Crystal record: RbGaC2O6 (R-3)

RbGaC2O6 was modelled from RbAlC2O6 (R-3; itself a constructed crystal) by replacing Al by Ga.

Our DFT code relaxed the cell in r2SCAN, with our DFT code's soft PAW datasets, plane waves to 500 eV, Gaussian smearing of 0.02 eV. A copy was also relaxed with the hybrid HSE06 (our DFT code) and PBEsol (our DFT code).

Computing times, on virtual CPUs of a shared AMD EPYC server
Method | k-points | One run
r2SCAN (our DFT code) | 6×6×6 | 30 s on 1 CPU
PBEsol (our DFT code) | 6×6×6 | 22 s on 1 CPU
r2SCAN+D3(BJ) (our DFT code) | 6×6×6 | 18 s on 1 CPU
mBEEF (VASP) | 6×6×6 | not given
DD-r2SCANH (our DFT code) | 3×3×3 | 39 s on 1 CPU
HSE06 (our DFT code) | 3×3×3 | 31 s on 1 CPU
One run is the wall time to compute the 10-atom cell from scratch, at fixed geometry with those k-points, plus any analysis of its bands, orbitals and charges, which differs between methods. One run of DD-r2SCANH (our DFT code) leaves out the run for its permittivity. Semilocal runs correct the energies, forces and stresses of HSE06 (our DFT code) for a coarse k-mesh, and a single run's time leaves them out.

The formation energy's elemental references include diamond-cubic C. The HSE06 k-mesh is coarse, which can put its gap about 0.05 eV off.

data_RbGaC2O6
_symmetry_space_group_name_H-M 'R-3'
_symmetry_Int_Tables_number 148
_cell_length_a 4.761
_cell_length_b 4.761
_cell_length_c 19.389
_cell_angle_alpha 90
_cell_angle_beta 90
_cell_angle_gamma 120
loop_
_atom_site_label
_atom_site_fract_x
_atom_site_fract_y
_atom_site_fract_z
C1 0 0 0.223
O1 0.051 0.2915 0.2253
Ga1 0 0 0.5
Rb1 0 0 0

Rb has 6 O at 2.85 Å; Ga has 6 O at 1.97 Å; C has 3 O at 1.28 Å.

Band gap (eV): r2SCAN gives 4.60, HSE06 gives 5.84, PBEsol gives 3.88
Formation energy (eV/atom): r2SCAN gives −1.782, HSE06 gives −1.698, PBEsol gives −1.705
Volume per atom (Å³): r2SCAN gives 12.69, HSE06 gives 12.82, PBEsol gives 12.65
Mean static permittivity: r2SCAN gives 6.7, PBEsol gives 7.3
Bulk modulus (GPa): HSE06 gives 61, PBEsol gives 61
Harmonic-mean electron mass (m_e): r2SCAN gives 1.062, HSE06 gives 0.985, PBEsol gives 1.110

In r2SCAN the gap is indirect; the valence edge is mainly O p; the conduction edge is mainly C p, Ga s and O p. The hybrid DD-r2SCANH in our DFT code disagrees on the band gap, giving 8.52 eV. The cohesive energies that follow leave out zero-point motion and spin-orbit coupling. Auxiliary-field quantum Monte Carlo (AFQMC, in our DFT code with VASP) gives a cohesive energy of 5.29 ± 0.08 eV/atom at the r2SCAN geometry, while PBEsol gives 5.76, r2SCAN gives 5.31, Hartree-Fock gives 3.35 and the RPA on Hartree-Fock's orbitals gives 4.88.

At 0 K, r2SCAN finds no imaginary vibration at the zone centre.